Relaxed structures: R-3c LaAlO3(10-14) on Pnma GeSe(001)

2 cells of LaAlO3(10-14) on 2 of GeSe(001), with [20-2-1] along [010]; the film is strained by +1.9% and +0.2% in the plane and −0.2% along its normal. The learned potential PET-MAD placed the film on the substrate, for up to three pairs of terminations. DFT then relaxed up to 6 Å on each side of the interface, with the rest of the substrate held and the rest of the film rigid, and the same atoms of each slab alone.

The interface (28 Al, 40 Ge, 28 La, 84 O and 40 Se atoms), relaxed in r2SCAN+rVV10:
220
Lattice="7.5709 0 0 0 10.9043 0 0 0 56" pbc="T T F"
Ge 2.84 0.512 6.843
Ge 6.625 0.512 6.843
Se 2.836 9.196 8.124
Se 6.622 9.196 8.124
Se 0.948 1.534 8.204
Se 4.733 1.534 8.204
Ge 0.944 4.102 8.669
Ge 4.729 4.102 8.669
Ge 0.943 9.579 9.804
Ge 4.728 9.579 9.804
Se 2.836 3.809 10.337
Se 6.622 3.809 10.337
Se 0.948 7.088 10.418
Se 4.733 7.088 10.418
Ge 2.839 1.29 10.989
Ge 6.625 1.29 10.989
Ge 2.841 6.818 12.114
Ge 6.627 6.818 12.114
Se 0.946 1.612 12.675
Se 4.732 1.612 12.675
Se 2.839 9.292 12.779
Se 6.625 9.292 12.779
Ge 0.946 4.108 13.258
Ge 4.732 4.108 13.258
Ge 0.946 9.56 14.481
Ge 4.732 9.56 14.481
Se 2.839 3.84 14.961
Se 6.625 3.84 14.961
Se 0.946 7.064 15.064
Se 4.732 7.064 15.064
Ge 2.839 1.344 15.544
Ge 6.625 1.344 15.544
Ge 2.839 6.796 16.767
Ge 6.625 6.796 16.767
Se 0.946 1.612 17.247
Se 4.732 1.612 17.247
Se 2.839 9.292 17.35
Se 6.625 9.292 17.35
Ge 0.946 4.108 17.829
Ge 4.732 4.108 17.829
Ge 0.946 9.56 19.052
Ge 4.732 9.56 19.052
Se 2.839 3.84 19.532
Se 6.625 3.84 19.532
Se 0.946 7.064 19.635
Se 4.732 7.064 19.635
Ge 2.839 1.344 20.115
Ge 6.625 1.344 20.115
Ge 2.839 6.796 21.338
Ge 6.625 6.796 21.338
Se 0.946 1.612 21.818
Se 4.732 1.612 21.818
Se 2.839 9.292 21.921
Se 6.625 9.292 21.921
Ge 0.946 4.108 22.401
Ge 4.732 4.108 22.401
Ge 0.946 9.56 23.623
Ge 4.732 9.56 23.623
Se 2.839 3.84 24.103
Se 6.625 3.84 24.103
Se 4.733 7.049 24.138
Se 0.947 7.049 24.153
Ge 2.835 1.332 24.712
Ge 6.629 1.331 24.711
Ge 2.845 6.786 25.846
Ge 6.621 6.785 25.842
Se 2.846 9.371 26.232
Se 6.621 9.372 26.242
Se 4.733 1.624 26.449
Se 0.946 1.63 26.452
Ge 0.952 10.257 27.687
Ge 4.73 10.26 27.676
Ge 4.74 4.247 28.044
Ge 0.948 4.258 28.082
Se 0.957 6.94 28.348
Se 4.727 6.891 28.424
Se 2.861 3.594 29.601
Se 6.612 3.603 29.625
Ge 2.823 7.855 29.709
Ge 6.646 7.876 29.679
O 6.732 6.606 31.024
O 6.669 0.756 31.116
O 2.741 6.583 31.069
O 2.803 0.767 31.161
La 4.738 10.697 31.808
La 4.747 5.243 32.008
Al 6.632 2.289 32.145
La 0.944 5.13 32.137
La 0.948 10.708 32.104
Al 2.841 2.308 32.165
O 4.736 2.365 32.169
O 0.951 2.63 32.161
O 4.738 7.795 32.276
O 0.948 8.22 32.264
Al 2.812 7.871 32.395
Al 6.661 7.855 32.38
O 6.517 3.945 33.234
O 2.951 4.011 33.166
O 3.002 9.422 33.345
O 6.477 9.354 33.419
O 6.735 1.219 33.636
O 6.802 6.576 33.591
O 2.745 1.286 33.706
O 2.678 6.657 33.683
La 4.755 2.442 34.764
O 0.951 4.956 34.79
Al 2.846 5.178 34.802
Al 6.622 5.192 34.8
O 4.732 5.348 34.754
La 4.744 7.954 34.843
O 0.952 10.472 34.803
Al 2.86 10.662 34.806
Al 6.609 10.675 34.809
La 0.94 2.444 34.861
La 0.936 7.962 34.91
O 4.732 10.81 34.897
O 2.97 3.72 36.018
O 6.498 3.83 36.125
O 2.941 9.167 36.053
O 6.753 1.097 36.176
O 6.734 6.55 36.151
O 6.524 9.277 36.157
O 2.712 0.982 36.283
O 2.732 6.429 36.268
O 4.731 2.305 37.493
Al 2.837 2.459 37.489
Al 6.623 2.459 37.489
O 0.942 2.614 37.482
La 0.942 5.179 37.489
La 4.728 5.19 37.489
O 4.731 7.757 37.493
Al 2.837 7.911 37.489
Al 6.623 7.912 37.489
O 0.942 8.066 37.482
La 0.942 10.632 37.489
La 4.728 10.642 37.489
O 6.733 1.018 38.745
O 2.934 3.898 38.744
O 6.733 6.471 38.745
O 2.934 9.351 38.744
O 2.723 1.176 38.898
O 6.519 3.747 38.896
O 2.723 6.628 38.898
O 6.519 9.199 38.896
O 4.721 5.34 40.145
O 4.721 10.792 40.145
La 0.935 2.464 40.153
La 4.72 2.453 40.153
O 0.939 5.031 40.157
Al 2.83 5.186 40.153
Al 6.615 5.185 40.153
La 0.935 7.916 40.153
La 4.72 7.905 40.153
O 0.939 10.483 40.157
Al 2.83 10.638 40.153
Al 6.615 10.637 40.153
O 6.712 1.172 41.408
O 2.94 3.744 41.408
O 6.712 6.625 41.408
O 2.94 9.197 41.408
O 2.726 1.021 41.56
O 6.502 3.902 41.561
O 2.726 6.473 41.56
O 6.502 9.354 41.561
O 4.717 2.305 42.82
Al 2.823 2.459 42.816
Al 6.608 2.459 42.816
O 0.928 2.614 42.809
La 0.928 5.179 42.816
La 4.714 5.19 42.816
O 4.717 7.757 42.82
Al 2.823 7.911 42.816
Al 6.608 7.912 42.816
O 0.928 8.066 42.809
La 0.928 10.632 42.816
La 4.714 10.642 42.816
O 6.705 0.972 44.016
O 6.705 6.424 44.016
O 2.725 1.101 44.134
O 2.922 3.834 44.139
O 2.725 6.553 44.134
O 2.922 9.287 44.139
O 6.504 3.717 44.255
O 6.504 9.169 44.255
La 0.94 2.495 45.44
La 0.94 7.948 45.44
La 4.687 2.488 45.49
O 0.925 5.029 45.467
Al 2.816 5.193 45.479
Al 6.608 5.18 45.48
O 4.714 5.297 45.503
La 4.687 7.941 45.49
O 0.925 10.481 45.467
Al 2.816 10.645 45.479
Al 6.608 10.632 45.48
O 4.714 10.749 45.503
O 6.702 1.24 46.587
O 6.702 6.692 46.587
O 2.715 1.167 46.664
O 2.715 6.619 46.664
O 2.878 3.846 46.921
O 2.878 9.298 46.921
O 6.547 3.911 47.012
O 6.547 9.363 47.012
Al 2.799 2.272 48.088
Al 6.624 2.296 48.06
Al 2.799 7.724 48.088
Al 6.624 7.748 48.06
O 4.702 2.472 48.18
La 0.929 5.237 48.172
La 4.707 5.284 48.212
O 4.702 7.924 48.18
La 0.929 10.689 48.172
La 4.707 10.737 48.212
O 0.935 2.654 48.254
O 0.935 8.106 48.254
O 6.624 0.786 49.118
O 6.624 6.238 49.118
O 2.798 0.767 49.172
O 2.798 6.219 49.172

The strained slab of R-3c LaAlO3(10-14) alone (28 Al, 28 La and 84 O atoms), relaxed in r2SCAN+rVV10:
140
Lattice="7.5709 0 0 0 10.9043 0 0 0 32" pbc="T T F"
O 2.825 0.77 7.031
O 6.648 0.757 6.979
O 2.825 6.223 7.031
O 6.648 6.209 6.979
O 0.945 2.637 7.896
La 4.743 5.245 7.912
O 0.945 8.09 7.896
La 4.743 10.697 7.912
O 4.744 2.461 7.969
La 0.948 5.204 7.961
O 4.744 7.912 7.97
La 0.948 10.656 7.961
Al 6.652 2.248 8.06
Al 2.823 2.271 8.084
Al 2.823 7.722 8.084
Al 6.652 7.7 8.06
O 2.901 3.894 9.127
O 2.901 9.346 9.127
O 6.572 3.838 9.2
O 6.572 9.29 9.2
O 6.74 1.158 9.486
O 6.741 6.61 9.486
O 2.74 1.225 9.559
O 2.739 6.677 9.56
La 4.753 2.472 10.648
O 4.732 5.284 10.627
La 4.753 7.924 10.648
O 4.732 10.735 10.627
La 0.938 2.479 10.707
O 0.952 5.004 10.677
Al 2.841 5.164 10.665
Al 6.63 5.18 10.665
La 0.938 7.932 10.707
O 0.952 10.457 10.677
Al 2.841 10.616 10.665
Al 6.63 10.632 10.665
O 2.953 3.696 11.886
O 2.953 9.148 11.886
O 6.722 1.077 12.016
O 6.515 3.811 11.993
O 6.721 6.529 12.016
O 6.515 9.263 11.993
O 2.749 0.953 12.13
O 2.749 6.405 12.13
O 4.734 2.289 13.34
Al 2.839 2.444 13.336
Al 6.625 2.444 13.336
O 0.945 2.599 13.329
La 0.945 5.164 13.336
La 4.731 5.174 13.336
O 4.734 7.741 13.34
Al 2.839 7.896 13.336
Al 6.625 7.896 13.336
O 0.945 8.051 13.329
La 0.945 10.616 13.336
La 4.731 10.626 13.336
O 6.735 1.003 14.592
O 2.937 3.883 14.591
O 6.735 6.455 14.592
O 2.937 9.335 14.591
O 2.726 1.16 14.745
O 6.521 3.731 14.743
O 2.726 6.612 14.745
O 6.521 9.183 14.743
La 0.938 2.448 16
La 4.723 2.438 16
O 0.941 5.015 16.004
Al 2.832 5.17 16
Al 6.618 5.17 16
O 4.723 5.325 15.992
La 0.938 7.9 16
La 4.723 7.89 16
O 0.941 10.467 16.004
Al 2.832 10.622 16
Al 6.618 10.622 16
O 4.723 10.777 15.992
O 6.715 1.157 17.255
O 2.942 3.729 17.255
O 6.715 6.609 17.255
O 2.942 9.181 17.255
O 2.729 1.005 17.407
O 6.504 3.886 17.409
O 2.729 6.457 17.407
O 6.504 9.338 17.409
O 4.719 2.289 18.668
Al 2.825 2.444 18.663
Al 6.611 2.444 18.663
O 0.93 2.599 18.656
La 0.93 5.164 18.663
La 4.716 5.174 18.663
O 4.719 7.741 18.668
Al 2.825 7.896 18.663
Al 6.611 7.896 18.663
O 0.93 8.051 18.656
La 0.93 10.616 18.663
La 4.716 10.626 18.663
O 6.707 0.956 19.863
O 6.707 6.409 19.863
O 2.728 1.085 19.981
O 2.924 3.819 19.986
O 2.728 6.537 19.981
O 2.924 9.271 19.986
O 6.507 3.701 20.102
O 6.507 9.153 20.102
La 0.943 2.48 21.287
La 4.689 2.473 21.337
O 0.928 5.013 21.314
Al 2.818 5.177 21.326
Al 6.611 5.164 21.327
La 0.943 7.932 21.287
La 4.689 7.925 21.337
O 0.928 10.466 21.314
Al 2.818 10.629 21.326
Al 6.611 10.617 21.327
O 4.716 5.281 21.35
O 4.716 10.734 21.35
O 6.705 1.224 22.434
O 6.705 6.677 22.434
O 2.717 1.151 22.511
O 2.717 6.603 22.511
O 2.881 3.83 22.768
O 2.881 9.282 22.768
O 6.55 3.895 22.859
O 6.55 9.347 22.859
Al 2.801 2.256 23.935
Al 6.626 2.28 23.908
Al 2.801 7.708 23.935
Al 6.626 7.733 23.908
O 4.704 2.457 24.027
La 0.931 5.221 24.019
O 4.704 7.909 24.027
La 0.931 10.674 24.019
O 0.938 2.639 24.101
La 4.709 5.269 24.059
O 0.938 8.091 24.101
La 4.709 10.721 24.059
O 2.801 0.751 25.019
O 6.626 0.77 24.965
O 2.801 6.203 25.019
O 6.626 6.222 24.965

The interface (28 Al, 40 Ge, 28 La, 84 O and 40 Se atoms), relaxed in r2SCAN+rVV10:
220
Lattice="7.5709 0 0 0 10.9043 0 0 0 56" pbc="T T F"
Ge 2.84 0.512 6.734
Ge 6.625 0.512 6.734
Se 2.836 9.196 8.015
Se 6.622 9.196 8.015
Se 0.948 1.534 8.095
Se 4.733 1.534 8.095
Ge 0.944 4.102 8.559
Ge 4.729 4.102 8.559
Ge 0.943 9.579 9.695
Ge 4.728 9.579 9.695
Se 2.836 3.809 10.228
Se 6.622 3.809 10.228
Se 0.948 7.088 10.309
Se 4.733 7.088 10.309
Ge 2.839 1.29 10.88
Ge 6.625 1.29 10.88
Ge 2.841 6.818 12.005
Ge 6.627 6.818 12.005
Se 0.946 1.612 12.566
Se 4.732 1.612 12.566
Se 2.839 9.292 12.67
Se 6.625 9.292 12.67
Ge 0.946 4.108 13.149
Ge 4.732 4.108 13.149
Ge 0.946 9.56 14.372
Ge 4.732 9.56 14.372
Se 2.839 3.84 14.852
Se 6.625 3.84 14.852
Se 0.946 7.064 14.955
Se 4.732 7.064 14.955
Ge 2.839 1.344 15.435
Ge 6.625 1.344 15.435
Ge 2.839 6.796 16.658
Ge 6.625 6.796 16.658
Se 0.946 1.612 17.137
Se 4.732 1.612 17.137
Se 2.839 9.292 17.241
Se 6.625 9.292 17.241
Ge 0.946 4.108 17.72
Ge 4.732 4.108 17.72
Ge 0.946 9.56 18.943
Ge 4.732 9.56 18.943
Se 2.839 3.84 19.423
Se 6.625 3.84 19.423
Se 0.946 7.064 19.526
Se 4.732 7.064 19.526
Ge 2.839 1.344 20.006
Ge 6.625 1.344 20.006
Ge 2.839 6.796 21.229
Ge 6.625 6.796 21.229
Se 0.946 1.612 21.709
Se 4.732 1.612 21.709
Se 2.839 9.292 21.812
Se 6.625 9.292 21.812
Ge 0.946 4.108 22.292
Ge 4.732 4.108 22.292
Ge 0.946 9.56 23.514
Ge 4.732 9.56 23.514
Se 2.839 3.84 23.994
Se 6.625 3.84 23.994
Se 0.926 7.048 24.062
Se 4.715 7.05 24.052
Ge 6.638 1.351 24.617
Ge 2.848 1.336 24.672
Ge 2.82 6.656 25.728
Ge 6.598 6.718 25.724
Se 4.774 1.56 26.35
Se 6.578 9.268 26.328
Se 0.931 1.583 26.354
Se 2.814 9.268 26.433
Ge 1.196 4.036 27.075
Ge 4.566 4.001 27.067
Ge 0.854 9.585 28.029
Ge 4.753 9.523 28.066
Se 4.655 6.909 28.405
Se 0.899 6.964 28.375
Se 6.676 3.801 28.538
Se 2.883 3.412 28.839
Ge 6.586 6.038 29.692
Ge 2.751 7.308 29.981
O 2.624 5.823 31.102
O 2.629 0.009 31.307
O 6.42 8.787 31.262
O 6.406 3.383 31.434
La 0.743 4.4 32.218
La 4.568 4.449 32.211
La 0.774 9.851 32.186
La 4.546 9.877 32.172
O 4.565 1.605 32.297
O 0.749 1.744 32.294
Al 2.652 1.484 32.356
Al 6.428 1.869 32.431
O 4.558 7.072 32.393
O 0.768 7.242 32.412
Al 6.441 7.322 32.369
Al 2.648 7.068 32.511
O 2.702 3.206 33.266
O 6.489 0.168 33.352
O 6.503 5.604 33.383
O 2.724 8.665 33.439
O 2.588 5.89 33.832
O 2.6 0.509 33.892
O 6.381 2.839 33.946
O 6.373 8.326 33.889
O 0.763 4.288 34.928
O 4.536 4.505 34.928
Al 6.432 9.852 34.947
La 4.54 1.648 34.989
La 0.762 1.678 34.987
Al 2.646 4.417 34.954
Al 6.433 4.388 34.967
La 4.562 7.13 35.002
La 0.739 7.159 34.999
O 0.753 9.763 34.95
Al 2.649 9.876 34.966
O 4.546 9.976 34.971
O 2.724 2.918 36.145
O 6.516 0.445 36.163
O 6.513 5.891 36.164
O 2.723 8.376 36.175
O 2.553 5.636 36.428
O 6.349 8.626 36.443
O 2.552 0.18 36.451
O 6.346 3.203 36.471
O 4.531 1.524 37.633
Al 2.64 1.679 37.641
Al 6.426 1.679 37.641
O 0.749 1.834 37.645
La 0.746 4.401 37.641
La 4.531 4.411 37.641
O 4.531 6.977 37.633
Al 2.64 7.131 37.641
Al 6.426 7.132 37.641
O 0.749 7.286 37.645
La 0.746 9.853 37.641
La 4.531 9.864 37.641
O 6.523 0.24 38.896
O 2.751 3.12 38.897
O 6.523 5.692 38.896
O 2.751 8.572 38.897
O 2.537 0.392 39.048
O 6.312 2.963 39.05
O 2.537 5.844 39.048
O 6.312 8.415 39.05
La 0.738 1.685 40.304
La 4.524 1.675 40.304
O 0.739 4.25 40.297
Al 2.633 4.405 40.304
Al 6.419 4.405 40.304
O 4.527 4.56 40.309
La 0.738 7.137 40.304
La 4.524 7.127 40.304
O 0.739 9.703 40.297
Al 2.633 9.858 40.304
Al 6.419 9.857 40.304
O 4.527 10.012 40.309
O 6.529 0.394 41.56
O 2.73 2.966 41.559
O 6.529 5.846 41.56
O 2.73 8.418 41.559
O 2.519 0.237 41.713
O 6.315 3.118 41.711
O 2.519 5.689 41.713
O 6.315 8.57 41.711
O 4.517 1.524 42.961
Al 2.626 1.679 42.968
Al 6.411 1.679 42.968
O 0.735 1.834 42.972
La 0.732 4.401 42.968
La 4.516 4.411 42.968
O 4.517 6.977 42.961
Al 2.626 7.131 42.968
Al 6.411 7.132 42.968
O 0.735 7.286 42.972
La 0.732 9.853 42.968
La 4.516 9.864 42.968
O 6.488 0.175 44.151
O 2.712 3.181 44.153
O 6.488 5.628 44.151
O 2.712 8.633 44.153
O 2.548 0.439 44.431
O 6.328 2.919 44.43
O 2.548 5.891 44.431
O 6.328 8.371 44.43
La 0.721 1.695 45.615
La 4.505 1.667 45.617
O 0.726 4.309 45.637
Al 2.621 4.404 45.632
Al 6.405 4.407 45.632
O 4.511 4.501 45.645
La 0.721 7.147 45.615
La 4.505 7.119 45.617
O 0.726 9.761 45.637
Al 2.621 9.856 45.632
Al 6.405 9.859 45.632
O 4.511 9.953 45.645
O 6.456 0.469 46.705
O 2.665 2.888 46.705
O 6.456 5.921 46.705
O 2.665 8.34 46.705
O 2.57 0.209 47.217
O 6.358 3.15 47.216
O 2.57 5.662 47.217
O 6.358 8.602 47.216
Al 6.405 1.454 48.216
Al 2.618 1.904 48.218
Al 6.405 6.907 48.216
Al 2.618 7.356 48.218
O 4.502 1.626 48.322
O 0.716 1.732 48.327
La 4.499 4.421 48.349
O 4.502 7.078 48.322
O 0.716 7.185 48.327
La 4.499 9.874 48.349
La 0.715 4.393 48.35
La 0.715 9.845 48.35
O 2.634 3.388 49.289
O 6.418 5.421 49.288
O 2.634 8.84 49.289
O 6.418 10.873 49.288

The strained slab of R-3c LaAlO3(10-14) alone (28 Al, 28 La and 84 O atoms), relaxed in r2SCAN+rVV10:
140
Lattice="7.5709 0 0 0 10.9043 0 0 0 32" pbc="T T F"
O 6.42 3.366 7.008
O 2.634 5.421 7.008
O 6.42 8.819 7.008
O 2.634 10.873 7.008
La 0.766 4.381 7.935
La 4.551 4.405 7.934
La 0.766 9.833 7.935
La 4.551 9.858 7.934
O 4.548 1.618 7.976
O 0.763 1.716 7.98
O 4.548 7.07 7.976
O 0.763 7.168 7.98
Al 2.648 1.442 8.08
Al 6.432 1.892 8.08
Al 2.648 6.894 8.08
Al 6.432 7.344 8.08
O 6.478 0.191 9.068
O 2.695 3.143 9.067
O 6.478 5.644 9.068
O 2.695 8.595 9.067
O 2.602 0.463 9.592
O 6.384 2.871 9.592
O 2.602 5.915 9.592
O 6.384 8.323 9.592
O 0.753 4.295 10.643
O 0.753 9.747 10.643
La 0.758 1.68 10.678
La 4.543 1.654 10.679
Al 2.644 4.397 10.665
Al 6.431 4.389 10.665
O 4.539 4.49 10.65
La 0.758 7.132 10.678
La 4.543 7.107 10.679
Al 2.644 9.849 10.665
Al 6.431 9.841 10.665
O 4.539 9.942 10.65
O 6.511 0.43 11.859
O 2.719 2.903 11.859
O 6.511 5.883 11.859
O 2.719 8.355 11.859
O 2.554 0.16 12.147
O 6.346 3.173 12.148
O 2.554 5.612 12.147
O 6.346 8.625 12.148
O 4.53 1.511 13.329
Al 2.639 1.666 13.336
Al 6.424 1.666 13.336
O 0.748 1.821 13.341
La 0.745 4.388 13.336
La 4.529 4.398 13.336
O 4.53 6.963 13.329
Al 2.639 7.118 13.336
Al 6.424 7.119 13.336
O 0.748 7.273 13.341
La 0.745 9.84 13.336
La 4.529 9.85 13.336
O 6.521 0.227 14.592
O 2.749 3.107 14.592
O 6.521 5.679 14.592
O 2.749 8.559 14.592
O 2.535 0.379 14.743
O 6.311 2.95 14.745
O 2.535 5.831 14.743
O 6.311 8.402 14.745
La 0.737 1.672 16
La 4.523 1.662 16
O 0.737 4.237 15.993
Al 2.632 4.392 16
Al 6.417 4.392 16
O 4.526 4.547 16.004
La 0.737 7.124 16
La 4.523 7.114 16
O 0.737 9.69 15.993
Al 2.632 9.845 16
Al 6.417 9.844 16
O 4.526 9.999 16.004
O 6.527 0.381 17.256
O 2.729 2.953 17.255
O 6.527 5.833 17.256
O 2.729 8.405 17.255
O 2.518 0.224 17.409
O 6.314 3.105 17.407
O 2.518 5.676 17.409
O 6.314 8.557 17.407
O 4.515 1.511 18.656
Al 2.624 1.666 18.663
Al 6.41 1.666 18.663
O 0.733 1.821 18.668
La 0.73 4.388 18.663
La 4.515 4.398 18.663
O 4.515 6.963 18.656
Al 2.624 7.118 18.663
Al 6.41 7.119 18.663
O 0.733 7.273 18.668
La 0.73 9.84 18.663
La 4.515 9.85 18.663
O 6.486 0.162 19.846
O 2.71 3.168 19.849
O 6.486 5.614 19.846
O 2.71 8.62 19.849
O 2.546 0.426 20.127
O 6.326 2.906 20.126
O 2.546 5.878 20.127
O 6.326 8.358 20.126
La 0.719 1.682 21.311
La 4.504 1.654 21.313
O 0.724 4.295 21.332
Al 2.619 4.391 21.328
Al 6.404 4.394 21.328
O 4.51 4.488 21.34
La 0.719 7.134 21.311
La 4.504 7.106 21.313
O 0.724 9.748 21.332
Al 2.619 9.843 21.328
Al 6.404 9.846 21.328
O 4.51 9.94 21.34
O 6.455 0.456 22.401
O 2.663 2.875 22.401
O 6.455 5.908 22.401
O 2.663 8.327 22.401
O 2.568 0.196 22.912
O 6.356 3.137 22.912
O 2.568 5.648 22.912
O 6.356 8.589 22.912
Al 6.404 1.441 23.912
Al 2.617 1.891 23.913
Al 6.404 6.894 23.912
Al 2.617 7.343 23.913
O 4.5 1.613 24.018
O 0.715 1.719 24.022
La 0.713 4.38 24.046
La 4.498 4.408 24.044
O 4.5 7.065 24.018
O 0.715 7.171 24.022
La 0.713 9.832 24.046
La 4.498 9.861 24.044
O 2.632 3.375 24.985
O 6.416 5.408 24.984
O 2.632 8.827 24.985
O 6.416 10.86 24.984

The interface (28 Al, 40 Ge, 28 La, 84 O and 40 Se atoms), relaxed in r2SCAN+rVV10:
220
Lattice="7.5709 0 0 0 10.9043 0 0 0 56" pbc="T T F"
Ge 2.84 0.512 6.644
Ge 6.625 0.512 6.644
Se 2.836 9.196 7.924
Se 6.622 9.196 7.924
Se 0.948 1.534 8.004
Se 4.733 1.534 8.004
Ge 0.944 4.102 8.469
Ge 4.729 4.102 8.469
Ge 0.943 9.579 9.604
Ge 4.728 9.579 9.604
Se 2.836 3.809 10.137
Se 6.622 3.809 10.137
Se 0.948 7.088 10.218
Se 4.733 7.088 10.218
Ge 2.839 1.29 10.79
Ge 6.625 1.29 10.79
Ge 2.841 6.818 11.914
Ge 6.627 6.818 11.914
Se 0.946 1.612 12.476
Se 4.732 1.612 12.476
Se 2.839 9.292 12.579
Se 6.625 9.292 12.579
Ge 0.946 4.108 13.059
Ge 4.732 4.108 13.059
Ge 0.946 9.56 14.281
Ge 4.732 9.56 14.281
Se 2.839 3.84 14.761
Se 6.625 3.84 14.761
Se 0.946 7.064 14.864
Se 4.732 7.064 14.864
Ge 2.839 1.344 15.344
Ge 6.625 1.344 15.344
Ge 2.839 6.796 16.567
Ge 6.625 6.796 16.567
Se 0.946 1.612 17.047
Se 4.732 1.612 17.047
Se 2.839 9.292 17.15
Se 6.625 9.292 17.15
Ge 0.946 4.108 17.63
Ge 4.732 4.108 17.63
Ge 0.946 9.56 18.852
Ge 4.732 9.56 18.852
Se 2.839 3.84 19.332
Se 6.625 3.84 19.332
Se 0.946 7.064 19.436
Se 4.732 7.064 19.436
Ge 2.839 1.344 19.915
Ge 6.625 1.344 19.915
Ge 2.839 6.796 21.138
Ge 6.625 6.796 21.138
Se 0.946 1.612 21.618
Se 4.732 1.612 21.618
Se 2.839 9.292 21.721
Se 6.625 9.292 21.721
Ge 0.946 4.108 22.201
Ge 4.732 4.108 22.201
Ge 0.946 9.56 23.424
Ge 4.732 9.56 23.424
Se 2.839 3.84 23.903
Se 6.625 3.84 23.903
Se 4.716 7.094 23.937
Se 0.926 7.064 24.09
Ge 6.66 1.348 24.501
Ge 2.838 1.35 24.546
Ge 2.902 6.779 25.672
Ge 6.604 6.814 25.798
Se 4.777 1.631 26.219
Se 6.54 9.364 26.224
Se 0.942 1.611 26.267
Se 2.814 9.322 26.352
Ge 4.765 4.132 26.781
Ge 1.012 4.071 26.861
Ge 4.724 9.81 27.923
Se 0.874 6.996 28.006
Ge 0.834 9.481 27.997
Se 2.945 3.554 28.493
Se 6.59 3.815 28.525
Se 4.851 7.314 29.233
Ge 6.998 6.06 29.708
Ge 2.904 5.737 29.789
O 3.952 5.012 31.264
O 0.127 8.242 31.318
O 3.893 10.318 31.34
O 0.162 2.779 31.4
La 5.757 9.247 32.23
O 5.788 1.165 32.311
La 1.957 3.803 32.347
La 5.835 3.789 32.26
La 1.988 9.293 32.265
Al 3.9 0.878 32.415
O 1.992 1.025 32.35
Al 0.116 1.286 32.441
O 2.028 6.502 32.401
Al 0.118 6.74 32.392
Al 3.923 6.412 32.511
O 5.772 6.664 32.489
O 3.851 2.569 33.406
O 0.041 10.522 33.436
O 0.062 5.049 33.455
O 3.814 8.044 33.489
O 0.177 2.297 33.925
O 3.965 5.294 33.884
O 0.208 7.758 33.895
O 3.971 10.792 33.91
La 2.013 1.07 35.047
La 5.795 1.089 35.037
O 5.795 3.687 35
Al 0.113 3.782 35.034
Al 3.914 3.846 35.018
O 2.011 3.924 34.998
La 2.005 6.546 35.042
La 5.816 6.562 35.041
O 5.797 9.146 35.003
Al 0.115 9.24 35.004
Al 3.906 9.301 35.017
O 2.003 9.412 35.02
O 3.816 2.408 36.293
O 0.029 5.221 36.301
O 3.812 7.868 36.308
O 0.02 10.681 36.296
O 0.22 2.516 36.433
O 4.01 5.127 36.415
O 0.216 7.958 36.415
O 4.014 10.58 36.423
O 2.013 0.936 37.689
Al 0.122 1.091 37.697
Al 3.907 1.091 37.697
O 5.801 1.246 37.701
La 2.012 3.823 37.697
La 5.798 3.813 37.697
O 2.013 6.389 37.689
Al 0.122 6.543 37.697
Al 3.907 6.544 37.697
O 5.801 6.698 37.701
La 2.012 9.275 37.697
La 5.798 9.265 37.697
O 0.232 2.532 38.952
O 4.004 5.104 38.952
O 0.232 7.984 38.952
O 4.004 10.556 38.952
O 3.793 2.375 39.106
O 0.018 5.256 39.104
O 3.793 7.827 39.106
O 0.018 10.708 39.104
La 2.006 1.087 40.36
La 5.79 1.097 40.36
O 5.791 3.663 40.353
Al 0.115 3.818 40.36
Al 3.9 3.817 40.36
O 2.009 3.972 40.364
La 2.006 6.539 40.36
La 5.79 6.549 40.36
O 5.791 9.115 40.353
Al 0.115 9.27 40.36
Al 3.9 9.269 40.36
O 2.009 9.424 40.364
O 0.212 2.378 41.615
O 4.01 5.258 41.616
O 0.212 7.83 41.615
O 4.01 10.71 41.616
O 3.796 2.53 41.767
O 0.001 5.101 41.769
O 3.796 7.982 41.767
O 0.001 10.553 41.769
O 1.998 0.936 43.016
Al 0.107 1.091 43.023
Al 3.893 1.091 43.024
O 5.787 1.246 43.028
La 1.998 3.823 43.023
La 5.784 3.813 43.024
O 1.998 6.389 43.016
Al 0.107 6.543 43.023
Al 3.893 6.544 43.024
O 5.787 6.698 43.028
La 1.998 9.275 43.023
La 5.784 9.265 43.024
O 3.794 2.51 44.29
O 0.017 5.122 44.289
O 3.794 7.962 44.29
O 0.017 10.574 44.289
O 0.206 2.412 44.405
O 3.984 5.221 44.403
O 0.206 7.864 44.405
O 3.984 10.673 44.403
La 1.994 1.085 45.676
La 5.779 1.101 45.675
O 5.791 3.694 45.693
Al 0.111 3.838 45.688
Al 3.895 3.797 45.688
O 2.006 3.939 45.702
La 1.994 6.537 45.676
La 5.779 6.554 45.675
O 5.791 9.146 45.693
Al 3.895 9.249 45.688
Al 0.111 9.29 45.688
O 2.006 9.391 45.702
O 3.831 2.32 46.801
O 0.041 5.313 46.803
O 3.831 7.772 46.801
O 0.041 10.765 46.803
O 0.18 2.537 47.241
O 3.97 5.096 47.241
O 0.18 7.989 47.241
O 3.97 10.549 47.241
Al 0.11 0.857 48.294
Al 3.898 1.325 48.294
Al 0.11 6.309 48.294
Al 3.898 6.777 48.294
O 2.017 1.014 48.4
O 5.802 1.166 48.407
La 2.02 3.839 48.404
La 5.804 3.799 48.405
O 2.017 6.466 48.4
O 5.802 6.618 48.407
La 2.02 9.291 48.404
La 5.804 9.252 48.405
O 3.873 2.816 49.364
O 0.09 4.816 49.364
O 3.873 8.268 49.364
O 0.09 10.268 49.364
